Relaxed point defects in InGa2AlO6 (C2/c)

Each is one defect in a periodic cell, named by the atoms that it adds and removes. Nearby atoms may have rearranged, and its site needn't be the most stable one. Unless it was free, the lattice is the bulk crystal's, which may come from another functional.

One interstitial Ag atom (AgAl8Ga16In8O48, atomic moments summing to 0.7 μB), loosely relaxed in r2SCAN:
81
Lattice="-8.6794 0 -5.2005 0.7479 -8.9923 -5.1963 -0.7479 -8.9923 5.1963" pbc="T T T"
O -7.361 -11.293 -7.432
O -7.144 -5.236 -7.183
O -7.338 -8.066 -7.124
Ga -5.523 -8.192 -6.743
Al -8.45 -6.475 -6.568
Al -8.204 -15.286 -6.482
Al -3.761 -11.044 -6.509
Ga -6.831 -3.64 -6.259
Ga -6.701 -12.489 -6.249
Ga -2.229 -8.281 -6.159
O -4.881 -12.509 -5.887
O -5.078 -9.797 -5.887
O -4.874 -6.927 -5.612
O -7.561 -6.611 -4.947
O -7.695 -15.587 -4.784
O -2.985 -11.116 -4.813
O -7.505 -12.656 -4.559
O -7.626 -9.949 -4.528
O -2.894 -8.255 -4.451
O -2.956 -5.453 -4.514
O -7.581 -3.699 -4.533
O -7.703 -0.916 -4.53
Ga -5.785 -9.871 -4.158
In -8.571 -8.123 -3.969
In 0.558 -8.121 -3.958
In -4.055 -12.666 -3.896
Al -8.835 -11.47 -3.937
Al -4.194 -6.999 -3.891
In -4.175 -3.711 -3.909
Ga -7.137 -14.252 -3.68
Ga -7.236 -5.32 -3.655
Ga -2.453 -9.863 -3.617
O -5.299 -14.426 -3.36
O -0.61 -9.863 -3.361
O -5.338 -5.453 -3.374
O -5.556 -17.248 -3.282
O -0.836 -12.526 -3.299
O -5.526 -8.242 -3.27
O -5.229 -11.158 -3.007
O -0.556 -6.605 -3.043
O -5.297 -2.182 -3.006
O -3.52 -15.956 -2.183
O -8.114 -11.331 -2.226
O -3.449 -6.875 -2.196
O -3.22 -0.848 -1.963
O -3.347 -12.621 -1.861
O -3.187 -9.809 -1.9
O -8.056 -7.999 -1.852
O -3.34 -3.606 -1.902
O -7.559 -5.188 -1.778
Ga -1.501 -12.637 -1.552
Ga -1.489 -3.629 -1.641
Ga -6.205 -8.215 -1.526
In -4.584 -14.347 -1.304
Al -4.534 -11.04 -1.298
In 0.136 -9.801 -1.337
In -4.602 -5.348 -1.316
Ga -2.832 -8.16 -1.072
O -1.055 -5.219 -0.765
O -1.095 -17.1 -0.745
O -1.041 -14.262 -0.733
O -5.73 -12.582 -0.743
O -5.857 -9.828 -0.668
O -0.992 -8.021 -0.721
O -0.929 -11.342 -0.421
O -5.671 -6.892 -0.4
O -0.94 -2.359 -0.449
O -3.775 -11.217 0.375
O -3.711 -8.32 0.614
O -3.645 -5.432 0.703
Ga -1.788 -5.093 0.918
Ga -1.863 -14.319 0.987
Ga -6.624 -9.882 1.052
Al -5.046 -7.042 1.289
Al -0.185 -2.414 1.262
Ga -3.205 -9.94 1.507
O -1.491 -12.694 1.848
O -1.346 -9.922 1.811
Ag -2.289 -7.422 2.121
O -0.658 -6.06 2.085
In -0.599 -9.803 3.846

One interstitial Ag atom (AgAl8Ga16In8O48, charge +2, atomic moments summing to 0.9 μB), loosely relaxed in r2SCAN:
81
Lattice="-8.6794 0 -5.2005 0.7479 -8.9923 -5.1963 -0.7479 -8.9923 5.1963" pbc="T T T"
O -7.331 -11.382 -7.399
O -7.363 -8.1 -7.09
O -7.184 -5.338 -7.143
Ga -5.528 -8.061 -6.752
Al -3.892 -10.889 -6.581
Al -8.467 -15.592 -6.508
Ga -6.812 -12.726 -6.282
Ga -2.065 -8.142 -6.318
Ga -6.709 -3.739 -6.306
O -4.96 -12.529 -5.971
O -5.21 -9.702 -5.938
O -4.943 -6.765 -5.62
O -7.742 -15.708 -4.817
O -3.346 -10.796 -4.801
O -7.763 -6.671 -4.798
O -2.834 -8.043 -4.602
O -7.383 -3.785 -4.562
O -7.457 -12.758 -4.518
O -7.694 -9.98 -4.491
O -2.974 -5.356 -4.487
O -7.691 -0.98 -4.482
Ag -1.881 -12.014 -4.302
Ga -5.863 -9.746 -4.182
In -4.561 -12.63 -3.906
Al -8.838 -11.539 -3.909
In -8.819 -8.243 -3.905
In 0.531 -8.209 -3.905
Al -4.182 -6.887 -3.922
In -4.136 -3.615 -3.913
Al -8.57 -2.58 -3.916
Ga -7.226 -14.417 -3.669
Ga -7.119 -5.41 -3.668
Ga -2.564 -9.529 -3.589
O -5.513 -17.167 -3.27
O -5.375 -14.457 -3.316
O -0.725 -9.928 -3.328
O -5.483 -8.147 -3.296
O -5.293 -5.384 -3.314
O -0.481 -12.977 -3.198
O -5.298 -2.112 -3.054
O -5.355 -11.018 -2.962
O -0.587 -6.692 -3.001
O -3.387 -15.827 -2.242
O -8.155 -11.439 -2.184
O -3.382 -6.834 -2.221
O -3.272 -12.527 -2.036
O -7.906 -5.35 -1.953
O -3.227 -0.763 -1.962
O -3.254 -9.693 -1.903
O -8.039 -8.126 -1.877
O -3.303 -3.522 -1.839
Ga -6.197 -8.126 -1.551
Ga -1.441 -3.779 -1.626
Ga -1.475 -12.766 -1.505
In -4.452 -14.31 -1.318
Al -4.538 -10.933 -1.298
In -9.226 -9.879 -1.319
In 0.16 -9.88 -1.318
Al 0.184 -6.576 -1.308
In -4.478 -5.302 -1.302
Ga -2.839 -8.098 -1.026
O -5.624 -12.55 -0.796
O -0.989 -17.161 -0.725
O -1.143 -14.384 -0.677
O -5.842 -9.725 -0.657
O -0.999 -8.114 -0.709
O -1.156 -5.369 -0.681
O -0.881 -11.457 -0.417
O -5.622 -6.819 -0.41
O -0.886 -2.509 -0.351
O -3.749 -11.105 0.364
O -3.569 -8.162 0.689
O -3.704 -5.307 0.737
Ga -1.891 -14.407 1.042
Ga -6.593 -9.771 1.037
Ga -1.856 -5.598 1.038
Al -4.945 -6.99 1.3
Ga -3.192 -9.811 1.52
O -1.466 -12.79 1.882
O -1.364 -9.988 1.875
O -1.339 -6.813 2.234

One interstitial Cl atom (Al8ClGa16In8O48, charge -1), loosely relaxed in r2SCAN:
81
Lattice="-8.6794 0 -5.2005 0.7479 -8.9923 -5.1963 -0.7479 -8.9923 5.1963" pbc="T T T"
O -7.303 -11.445 -7.44
O -7.404 -7.947 -7.175
O -7.16 -5.295 -7.125
Ga -5.589 -8.001 -6.814
Al -8.468 -15.548 -6.517
Al -4.176 -10.718 -6.502
In -8.261 -9.855 -6.507
Ga -6.776 -12.747 -6.301
Ga -2.081 -8.179 -6.252
Ga -6.754 -3.687 -6.269
O -5.734 -9.726 -6.21
O -4.92 -12.485 -5.963
O -4.827 -6.905 -5.6
O -7.786 -15.677 -4.797
O -3.983 -10.149 -4.765
O -7.701 -6.697 -4.82
Cl -2.234 -11.91 -4.743
O -7.472 -12.758 -4.568
O -2.584 -8.045 -4.464
O -2.963 -5.418 -4.496
O -7.4 -3.78 -4.512
O -7.674 -9.941 -4.408
O -7.697 -0.921 -4.442
Ga -5.756 -9.812 -4.172
In -4.355 -12.65 -3.873
Al -8.795 -11.495 -3.924
In 0.381 -8.164 -3.933
Al -4.084 -6.974 -3.879
In -4.177 -3.663 -3.891
Al -8.752 -2.582 -3.91
Ga -7.213 -14.38 -3.666
Ga -7.111 -5.422 -3.67
Ga -2.524 -9.76 -3.65
O -5.479 -17.157 -3.284
O -5.364 -14.442 -3.303
O -0.637 -9.954 -3.303
O -5.443 -8.19 -3.275
O -5.281 -5.461 -3.301
O -0.478 -12.899 -3.129
O -0.601 -6.571 -2.99
O -5.289 -2.098 -3.037
O -5.404 -11.178 -2.89
O -3.378 -15.887 -2.21
O -8.04 -11.395 -2.236
O -3.372 -6.933 -2.166
O -3.186 -3.831 -2.071
O -3.304 -12.591 -1.885
O -3.234 -9.805 -1.918
O -8.022 -8.102 -1.886
O -7.822 -5.392 -1.925
O -3.319 -0.803 -1.887
Ga -6.176 -8.149 -1.561
Ga -1.403 -3.762 -1.597
Ga -1.451 -12.655 -1.549
In -4.448 -14.347 -1.299
Al -4.536 -11.019 -1.276
In -9.129 -9.864 -1.311
Al 0.169 -6.528 -1.304
In -4.416 -5.351 -1.271
Ga -2.798 -8.228 -1.021
O -0.971 -17.137 -0.791
O -1.123 -14.304 -0.69
O -5.664 -12.612 -0.713
O -5.853 -9.763 -0.653
O -0.961 -8.133 -0.727
O -1.106 -5.336 -0.623
O -0.672 -2.504 -0.468
O -0.837 -11.356 -0.43
O -5.632 -6.854 -0.408
O -3.768 -11.148 0.407
O -3.571 -8.285 0.688
O -3.731 -5.559 0.767
Ga -1.883 -14.309 1.018
Ga -6.618 -9.768 1.047
Ga -1.888 -5.367 1.093
In -0.195 -8.206 1.286
Al -4.862 -7.015 1.282
Ga -3.226 -9.885 1.597
O -1.399 -12.731 1.881
O -1.382 -9.957 1.914
O -1.286 -6.694 2.197

One interstitial Cl atom (Al8ClGa16In8O48, charge +1), loosely relaxed in r2SCAN:
81
Lattice="-8.6794 0 -5.2005 0.7479 -8.9923 -5.1963 -0.7479 -8.9923 5.1963" pbc="T T T"
In -8.089 -8.134 -9.109
O -7.298 -11.314 -7.441
O -7.308 -8.059 -7.071
O -7.171 -5.255 -7.132
Ga -5.472 -8.155 -6.735
Al -3.735 -11.006 -6.516
Al -8.48 -6.501 -6.526
Al -8.378 -15.419 -6.409
Ga -6.745 -12.591 -6.271
Ga -2.092 -8.174 -6.257
Ga -6.812 -3.643 -6.254
O -4.914 -12.536 -5.942
O -5.032 -9.76 -5.887
O -4.953 -6.857 -5.569
O -7.682 -15.617 -4.766
O -3.001 -11.13 -4.816
O -7.736 -6.595 -4.823
O -7.506 -12.695 -4.556
O -7.592 -9.981 -4.545
O -2.828 -8.22 -4.54
O -2.98 -5.442 -4.478
O -7.553 -3.712 -4.531
O -7.678 -0.916 -4.532
Ga -5.76 -9.84 -4.172
In -8.595 -8.241 -3.973
In -4.165 -12.629 -3.907
Al -8.82 -11.499 -3.929
Al -4.156 -6.992 -3.905
In -4.172 -3.683 -3.907
Al -8.827 -2.429 -3.927
Ga -2.419 -9.837 -3.688
Ga -7.184 -14.277 -3.643
Ga -7.167 -5.312 -3.648
O -0.58 -9.87 -3.381
O -5.577 -17.214 -3.298
O -5.348 -14.398 -3.339
O -5.502 -8.217 -3.281
O -5.326 -5.429 -3.321
O -0.778 -12.54 -3.244
O -5.268 -11.126 -2.996
O -0.55 -6.62 -3.015
O -5.223 -2.114 -3.02
O -3.595 -15.925 -2.175
O -8.099 -11.345 -2.216
O -3.415 -6.894 -2.197
O -3.167 -9.822 -1.963
O -3.358 -12.611 -1.882
O -8.058 -8.031 -1.909
O -7.804 -5.247 -1.881
O -3.324 -3.58 -1.907
O -3.115 -0.815 -1.948
Ga -1.479 -3.634 -1.619
Ga -1.528 -12.649 -1.516
Ga -6.201 -8.176 -1.547
In 0.194 -9.849 -1.356
In -4.585 -14.327 -1.289
Al -4.515 -11.024 -1.312
In -4.519 -5.34 -1.306
Ga -2.781 -8.21 -1.125
O -0.975 -17.003 -0.773
O -0.949 -8.104 -0.777
O -1.109 -14.26 -0.653
O -5.72 -12.559 -0.728
O -5.811 -9.775 -0.67
O -1.125 -5.243 -0.726
O -0.899 -11.356 -0.421
O -5.641 -6.871 -0.404
O -0.921 -2.375 -0.427
O -3.731 -11.218 0.356
O -3.671 -8.369 0.62
O -3.722 -5.314 0.703
Ga -1.88 -5.016 0.931
Ga -1.894 -14.329 1.046
Ga -6.597 -9.848 1.035
Al -5.089 -6.978 1.322
Ga -3.143 -9.996 1.534
Cl -2.234 -7.359 1.605
O -1.287 -9.981 1.815
O -1.485 -12.707 1.882
O -1.032 -6.201 2.237
In -0.583 -9.819 3.859

One interstitial Cl atom (Al8ClGa16In8O48, charge +3), loosely relaxed in r2SCAN:
81
Lattice="-8.6794 0 -5.2005 0.7479 -8.9923 -5.1963 -0.7479 -8.9923 5.1963" pbc="T T T"
O -7.418 -11.416 -7.303
O -7.286 -8.063 -7.151
O -7.157 -5.156 -7.063
Ga -5.448 -8.147 -6.782
Al -3.863 -11.02 -6.563
Al -8.355 -6.528 -6.596
In -8.444 -9.841 -6.47
Ga -2.101 -8.257 -6.267
Ga -6.835 -12.711 -6.146
Ga -7.932 -3.82 -6.092
O -4.982 -12.611 -5.897
O -5.116 -9.783 -5.909
O -4.841 -6.89 -5.63
O -7.823 -15.832 -5.022
O -2.979 -11.114 -4.895
O -7.78 -6.624 -4.833
Cl -6.573 -15.097 -4.457
O -2.768 -8.225 -4.513
O -7.723 -0.906 -4.463
O -7.553 -12.628 -4.413
O -7.703 -9.917 -4.445
O -3.003 -5.431 -4.411
O -7.573 -3.718 -4.32
Ga -5.853 -9.866 -4.21
In -4.393 -3.689 -4.027
In -3.902 -12.66 -3.942
In 0.368 -8.242 -3.899
Al -4.15 -7.013 -3.923
Al -8.879 -2.498 -3.785
Ga -2.482 -9.859 -3.675
Ga -7.221 -5.396 -3.609
O -5.338 -17.251 -3.262
O -0.821 -12.721 -3.315
O -0.645 -10.011 -3.32
O -5.461 -8.272 -3.325
O -5.386 -5.491 -3.32
O -5.284 -14.082 -3.225
O -5.359 -11.241 -3.064
O -0.52 -6.6 -3.042
O -5.373 -2.152 -3.032
Ga -6.671 -12.755 -2.65
O -3.315 -15.886 -2.194
O -8.106 -11.485 -2.173
O -3.542 -6.94 -2.138
O -3.263 -9.833 -1.989
O -8.046 -8.077 -1.958
O -3.195 -0.863 -1.967
O -3.282 -12.564 -1.905
O -7.995 -5.317 -1.896
O -3.513 -3.586 -1.945
Ga -6.218 -8.261 -1.646
Ga -1.753 -3.572 -1.645
Al 0.018 -15.495 -1.468
Ga -1.467 -12.643 -1.548
In -4.405 -14.355 -1.27
Al -4.516 -11.075 -1.307
In -9.147 -9.808 -1.318
In -4.593 -5.337 -1.334
Ga -2.796 -8.251 -1.118
O -5.683 -12.588 -0.914
O -0.998 -17.09 -0.784
O -0.971 -8.077 -0.818
O -1.142 -14.273 -0.668
O -5.855 -9.789 -0.7
O -1.015 -5.119 -0.747
O -0.771 -2.501 -0.479
O -0.987 -11.324 -0.401
O -5.785 -6.9 -0.259
O -3.837 -11.212 0.395
O -3.514 -8.339 0.605
O -3.69 -5.557 0.637
Ga -1.837 -5.32 0.949
Ga -6.611 -9.827 1.027
Ga -1.899 -14.281 1.06
In -0.216 -8.172 1.223
Al -0.275 -11.462 1.275
Al -4.643 -7.165 1.343
Ga -3.19 -9.956 1.515
O -1.584 -12.66 1.933
O -1.351 -9.948 1.899
O -1.372 -6.658 2.075

One interstitial Cl atom (Al8ClGa16In8O48, atomic moments summing to 0.9 μB), loosely relaxed in r2SCAN:
81
Lattice="-8.6794 0 -5.2005 0.7479 -8.9923 -5.1963 -0.7479 -8.9923 5.1963" pbc="T T T"
O -7.318 -11.413 -7.421
O -7.367 -7.99 -7.133
O -7.185 -5.292 -7.128
Ga -5.543 -8.046 -6.805
Al -4.017 -10.87 -6.593
Al -8.469 -15.544 -6.523
In -8.349 -9.848 -6.503
Ga -6.798 -12.724 -6.281
Ga -2.056 -8.18 -6.281
Ga -6.756 -3.69 -6.277
O -5.528 -9.768 -6.143
O -4.938 -12.533 -5.933
O -4.857 -6.89 -5.594
O -7.76 -15.667 -4.816
O -3.806 -10.349 -4.821
O -7.738 -6.651 -4.816
O -7.498 -12.755 -4.549
Cl -2.212 -11.849 -4.474
O -2.649 -8.047 -4.507
O -2.97 -5.401 -4.462
O -7.412 -3.755 -4.524
O -7.685 -0.924 -4.461
O -7.654 -9.947 -4.449
Ga -5.743 -9.867 -4.208
In -4.39 -12.712 -3.851
Al -8.823 -11.497 -3.918
In -8.836 -8.205 -3.919
In 0.475 -8.157 -3.925
Al -4.107 -6.967 -3.887
In -4.162 -3.669 -3.903
Al -8.711 -2.545 -3.921
Ga -7.228 -14.38 -3.657
Ga -7.131 -5.385 -3.664
Ga -2.476 -9.668 -3.596
O -5.473 -17.188 -3.289
O -5.384 -14.484 -3.294
O -0.612 -9.898 -3.296
O -5.401 -8.248 -3.312
O -5.298 -5.458 -3.302
O -0.503 -12.893 -3.165
O -5.313 -2.135 -3.083
O -0.581 -6.599 -3.002
O -5.378 -11.176 -2.923
O -3.388 -15.885 -2.214
O -8.061 -11.398 -2.237
O -3.377 -6.902 -2.176
O -3.33 -12.603 -1.863
O -3.231 -9.782 -1.911
O -8.007 -8.095 -1.904
O -7.864 -5.352 -1.935
O -3.321 -3.598 -1.928
O -3.263 -0.808 -1.919
Ga -6.157 -8.171 -1.594
Ga -1.47 -3.707 -1.579
Ga -1.483 -12.673 -1.536
In -4.464 -14.363 -1.288
Al -4.53 -11.024 -1.284
In -9.136 -9.858 -1.326
Al 0.163 -6.519 -1.307
In -4.456 -5.344 -1.287
Ga -2.817 -8.192 -1.016
O -0.958 -17.132 -0.776
O -1.132 -14.311 -0.686
O -5.669 -12.613 -0.731
O -5.845 -9.776 -0.68
O -0.975 -8.11 -0.728
O -1.171 -5.319 -0.659
O -0.867 -11.372 -0.428
O -5.627 -6.876 -0.427
O -0.721 -2.468 -0.446
O -3.766 -11.146 0.399
O -3.571 -8.262 0.688
O -3.752 -5.524 0.761
Ga -1.88 -14.322 1.031
Ga -6.599 -9.78 1.02
Ga -1.895 -5.423 1.073
Al -4.888 -7.023 1.282
Ga -3.198 -9.873 1.564
O -1.474 -12.72 1.9
O -1.358 -9.955 1.884
O -1.302 -6.714 2.197

One interstitial Cl atom (Al8ClGa16In8O48, charge +2, atomic moments summing to 0.9 μB), loosely relaxed in r2SCAN:
81
Lattice="-8.6794 0 -5.2005 0.7479 -8.9923 -5.1963 -0.7479 -8.9923 5.1963" pbc="T T T"
O -7.432 -11.428 -7.276
O -7.286 -8.063 -7.149
O -7.174 -5.127 -7.015
Ga -5.441 -8.159 -6.814
Al -3.875 -11.043 -6.571
Al -8.351 -6.518 -6.583
In -8.433 -9.83 -6.46
Ga -2.123 -8.261 -6.316
Ga -6.833 -12.726 -6.112
Ga -7.95 -3.797 -6.061
O -4.98 -12.621 -5.904
O -5.123 -9.792 -5.919
O -4.827 -6.911 -5.649
O -7.859 -15.921 -5.006
O -2.987 -11.124 -4.9
O -7.777 -6.621 -4.82
O -2.756 -8.238 -4.547
O -2.985 -5.426 -4.46
O -7.553 -12.537 -4.4
O -7.703 -9.876 -4.44
O -7.75 -0.933 -4.442
O -7.583 -3.718 -4.291
Cl -6.734 -15.071 -4.244
Ga -5.852 -9.841 -4.207
In -3.928 -12.67 -3.954
In -4.379 -3.702 -4.034
In 0.325 -8.238 -3.898
Al -4.121 -7.016 -3.94
Al -8.881 -2.491 -3.765
Ga -2.501 -9.865 -3.683
Ga -7.213 -5.401 -3.592
O -5.344 -17.291 -3.299
O -0.816 -12.708 -3.3
O -0.663 -10.008 -3.306
O -5.418 -8.27 -3.313
O -5.372 -5.5 -3.343
O -5.328 -14.034 -3.183
O -5.357 -11.224 -3.067
O -0.511 -6.575 -3.029
O -5.384 -2.174 -3.041
Ga -6.688 -12.727 -2.631
O -3.355 -15.909 -2.264
O -3.402 -6.886 -2.221
O -8.116 -11.469 -2.15
O -3.271 -9.819 -1.992
O -8.034 -8.094 -1.978
O -3.205 -0.887 -1.986
O -3.278 -12.555 -1.917
O -7.968 -5.327 -1.87
O -3.521 -3.609 -1.949
Ga -6.197 -8.249 -1.624
Ga -1.764 -3.583 -1.635
Ga -1.466 -12.624 -1.537
Al 0.057 -15.504 -1.435
In -4.404 -14.363 -1.299
Al -4.526 -11.072 -1.309
In -9.142 -9.794 -1.302
In -4.6 -5.391 -1.34
Ga -2.793 -8.219 -1.147
O -5.679 -12.583 -0.902
O -1.027 -17.107 -0.809
O -0.96 -8.066 -0.821
O -1.118 -14.256 -0.663
O -5.887 -9.834 -0.716
O -1.02 -5.115 -0.723
O -0.788 -2.499 -0.471
O -1.006 -11.295 -0.389
O -5.581 -7.002 -0.392
O -3.834 -11.215 0.389
O -3.438 -8.345 0.606
O -3.682 -5.531 0.645
Ga -6.633 -9.86 1.004
Ga -1.846 -5.308 0.973
Ga -1.89 -14.271 1.058
In -0.239 -8.156 1.228
Al -4.676 -7.203 1.24
Al -0.278 -11.436 1.286
Ga -3.178 -9.965 1.504
O -1.589 -12.649 1.94
O -1.346 -9.947 1.911
O -1.355 -6.631 2.104

One interstitial C atom (Al8CGa16In8O48, charge +2), loosely relaxed in r2SCAN:
81
Lattice="-8.6794 0 -5.2005 0.7479 -8.9923 -5.1963 -0.7479 -8.9923 5.1963" pbc="T T T"
In -8.031 -8.09 -9.12
O -7.213 -11.23 -7.295
O -7.281 -8.07 -7.065
O -7.19 -5.266 -7.128
Ga -5.446 -8.229 -6.735
Al -8.463 -6.529 -6.522
In -8.487 -9.784 -6.45
Ga -2.137 -8.223 -6.251
Ga -6.784 -12.612 -6.195
Ga -6.811 -3.685 -6.227
O -4.908 -12.521 -5.901
O -4.981 -9.839 -5.83
O -4.913 -6.931 -5.586
O -7.768 -15.55 -4.862
O -7.736 -6.617 -4.811
O -7.678 -0.942 -4.563
O -7.51 -12.652 -4.472
O -2.867 -8.308 -4.525
O -2.985 -5.486 -4.484
O -7.543 -3.683 -4.495
C -1.414 -12.25 -4.432
O -2.569 -11.426 -4.437
O -7.705 -9.893 -4.405
Ga -5.858 -9.821 -4.154
In -4.262 -12.752 -3.875
Al -4.173 -7.034 -3.896
In -4.144 -3.719 -3.95
Al -8.599 -2.351 -3.764
Ga -7.201 -5.327 -3.655
Ga -7.224 -14.309 -3.649
Ga -2.339 -9.748 -3.52
O -5.515 -17.272 -3.289
O -5.399 -14.478 -3.304
O -0.493 -9.765 -3.31
O -5.495 -8.227 -3.278
O -5.353 -5.434 -3.34
O -0.739 -12.238 -3.141
O -5.198 -11.11 -3.056
O -5.318 -2.186 -3.109
O -0.538 -6.641 -3.029
O -3.463 -15.941 -2.206
O -3.424 -6.895 -2.2
O -8.343 -11.407 -2.086
O -3.393 -12.62 -1.874
O -3.16 -9.804 -1.876
O -8.128 -8.005 -1.908
O -7.93 -5.179 -1.932
O -3.38 -3.594 -1.881
O -3.205 -0.894 -1.894
Ga -1.519 -3.788 -1.653
Ga -6.279 -8.169 -1.592
Al -4.602 -2.08 -1.473
Al 0.156 -15.396 -1.356
Ga -1.608 -12.585 -1.436
In -4.562 -14.406 -1.3
Al -4.534 -11.02 -1.324
In -4.608 -5.395 -1.328
Ga -2.86 -8.162 -1.024
O -1.039 -17.057 -0.752
O -5.722 -12.589 -0.772
O -5.883 -9.805 -0.762
O -1.13 -5.368 -0.799
O -1.164 -14.224 -0.698
O -1.009 -8.064 -0.717
O -0.917 -11.315 -0.368
O -5.73 -6.914 -0.416
O -1.187 -2.617 -0.125
O -3.8 -11.154 0.378
O -3.623 -8.263 0.676
O -3.88 -5.545 0.699
Ga -2.038 -5.314 0.836
Ga -1.892 -14.374 1.022
Ga -6.557 -9.843 0.96
Al -0.206 -11.453 1.321
In -0.253 -8.072 1.296
Al -4.961 -7.048 1.281
Ga -3.238 -9.869 1.537
O -1.563 -12.711 1.849
O -1.402 -9.884 1.888
O -1.324 -6.416 2.114
In -0.625 -9.754 3.878

One interstitial C atom (Al8CGa16In8O48, charge +4), loosely relaxed in r2SCAN:
81
Lattice="-8.6794 0 -5.2005 0.7479 -8.9923 -5.1963 -0.7479 -8.9923 5.1963" pbc="T T T"
O -7.259 -11.321 -7.332
O -7.242 -8.098 -7.106
O -7.137 -5.285 -7.118
Ga -5.408 -8.221 -6.749
Al -8.362 -15.428 -6.474
Al -3.764 -11.012 -6.53
In -8.421 -9.803 -6.485
Al -8.282 -6.633 -6.535
Ga -2.068 -8.24 -6.258
Ga -6.759 -3.681 -6.258
Ga -6.724 -12.652 -6.224
O -4.875 -12.571 -5.987
O -5.073 -9.814 -5.875
O -4.903 -6.926 -5.59
O -7.786 -15.609 -4.77
O -2.965 -11.162 -4.83
O -7.822 -6.534 -4.808
O -7.44 -12.665 -4.5
O -2.763 -8.223 -4.522
O -3 -5.414 -4.53
O -7.422 -3.651 -4.512
O -7.66 -0.922 -4.542
O -7.659 -9.838 -4.398
Ga -5.804 -9.779 -4.157
Ga -1.172 -5.593 -4.205
In -4.309 -3.68 -3.959
In -4.191 -12.638 -3.95
Al -8.691 -11.402 -3.932
In 0.537 -8.174 -3.897
Al -4.121 -6.994 -3.902
Al -8.578 -2.349 -3.791
Ga -7.172 -14.31 -3.663
Ga -2.405 -9.873 -3.669
Ga -7.171 -5.316 -3.635
O -5.435 -17.161 -3.271
O -5.347 -14.413 -3.328
O -0.536 -10.017 -3.342
O -5.399 -8.211 -3.264
O -5.327 -5.444 -3.324
O -5.235 -2.062 -3.078
O -5.26 -11.115 -3.017
O -0.542 -6.647 -2.908
Ga -1.955 -14.495 -2.798
O -3.308 -15.834 -2.21
O -3.321 -6.837 -2.227
O -3.061 -12.983 -2.061
O -8.313 -11.453 -2.141
O -3.36 -3.527 -2.021
Ga -1.553 -3.539 -2.032
O -3.178 -0.818 -1.99
O -3.163 -9.821 -1.94
O -8.024 -7.994 -1.914
O -7.889 -5.225 -1.922
Ga -6.193 -8.058 -1.601
Al -4.655 -10.824 -1.351
In -9.119 -9.72 -1.36
In -4.676 -14.383 -1.328
In -4.41 -5.338 -1.287
Ga -2.776 -8.157 -1.102
O -5.652 -12.501 -0.822
O -0.941 -8.055 -0.752
O -0.999 -17.193 -0.668
O -1.216 -14.241 -0.719
O -5.884 -9.696 -0.695
Ga -2.12 -12.374 -0.574
O -1.322 -4.898 -0.643
O -0.806 -11.238 -0.35
O -5.655 -6.798 -0.438
O -1.018 -2.733 -0.321
O -3.62 -11.278 0.228
C -1.25 -3.948 0.231
O -3.597 -8.263 0.598
O -3.753 -5.458 0.803
Ga -6.566 -9.737 1.032
Al -4.928 -6.972 1.22
In -0.288 -8.056 1.28
Ga -3.199 -9.835 1.477
O -1.307 -3.977 1.479
O -1.524 -12.77 1.557
O -1.382 -9.936 1.912
O -1.314 -6.641 2.366

One interstitial C atom (Al8CGa16In8O48), loosely relaxed in r2SCAN:
81
Lattice="-8.6794 0 -5.2005 0.7479 -8.9923 -5.1963 -0.7479 -8.9923 5.1963" pbc="T T T"
O -7.408 -11.391 -7.393
O -7.305 -8.077 -7.12
O -7.145 -5.219 -7.053
Ga -5.466 -8.156 -6.74
Al -3.809 -10.997 -6.502
In -8.454 -9.846 -6.488
Al -8.46 -6.472 -6.53
Ga -6.806 -12.67 -6.258
Ga -2.124 -8.171 -6.266
Ga -6.802 -3.6 -6.215
O -4.97 -12.585 -5.93
O -5.135 -9.776 -5.847
O -4.873 -6.872 -5.593
C -7.584 -15.527 -4.927
O -3.067 -11.128 -4.805
O -7.747 -6.645 -4.833
O -7.103 -16.644 -4.628
O -7.524 -12.584 -4.526
O -7.71 -9.877 -4.473
O -2.798 -8.205 -4.509
O -2.975 -5.393 -4.465
O -7.562 -3.741 -4.522
O -7.763 -1.041 -4.422
Ga -5.876 -9.801 -4.126
In -4.191 -12.636 -3.895
In 0.331 -8.3 -3.87
Al -4.148 -6.977 -3.891
In -4.184 -3.628 -3.891
Ga -7.164 -5.358 -3.69
Ga -7.171 -14.172 -3.572
Ga -2.546 -9.846 -3.638
O -5.3 -14.389 -3.277
O -0.787 -12.711 -3.284
O -0.714 -9.992 -3.268
O -5.33 -5.423 -3.336
O -5.463 -8.201 -3.246
O -5.25 -17.298 -3.139
O -0.418 -6.546 -3.096
O -5.304 -11.1 -2.988
O -5.319 -2.126 -2.987
O -3.333 -15.804 -2.183
O -8.121 -11.335 -2.2
O -3.362 -6.835 -2.218
O -8.084 -8.075 -1.988
O -7.933 -5.265 -1.986
O -3.366 -12.525 -1.877
O -3.269 -9.748 -1.92
O -3.363 -3.57 -1.882
O -3.183 -0.811 -1.91
Ga -1.529 -12.592 -1.565
Ga -1.519 -3.635 -1.563
Ga -6.265 -8.16 -1.538
Al 0.078 -15.444 -1.441
In -4.513 -14.313 -1.285
Al -4.573 -10.977 -1.282
In -9.217 -9.81 -1.294
In -4.527 -5.339 -1.311
Ga -2.838 -8.147 -1.07
O -0.98 -8.052 -0.812
O -1.014 -17.043 -0.724
O -1.157 -14.214 -0.703
O -5.707 -12.543 -0.716
O -1.145 -5.27 -0.716
O -5.928 -9.77 -0.644
O -0.972 -11.315 -0.394
O -5.608 -6.881 -0.401
O -0.944 -2.362 -0.408
O -3.807 -11.098 0.404
O -3.518 -8.186 0.672
O -3.742 -5.399 0.708
Ga -1.889 -14.257 1.018
Ga -1.911 -5.289 0.994
Ga -6.662 -9.781 1.095
In -0.248 -8.145 1.244
Al -0.204 -11.43 1.301
Al -4.854 -6.98 1.32
Al -0.2 -2.536 1.296
Ga -3.224 -9.814 1.547
O -1.515 -12.672 1.918
O -1.381 -9.897 1.881
O -1.367 -6.611 2.109
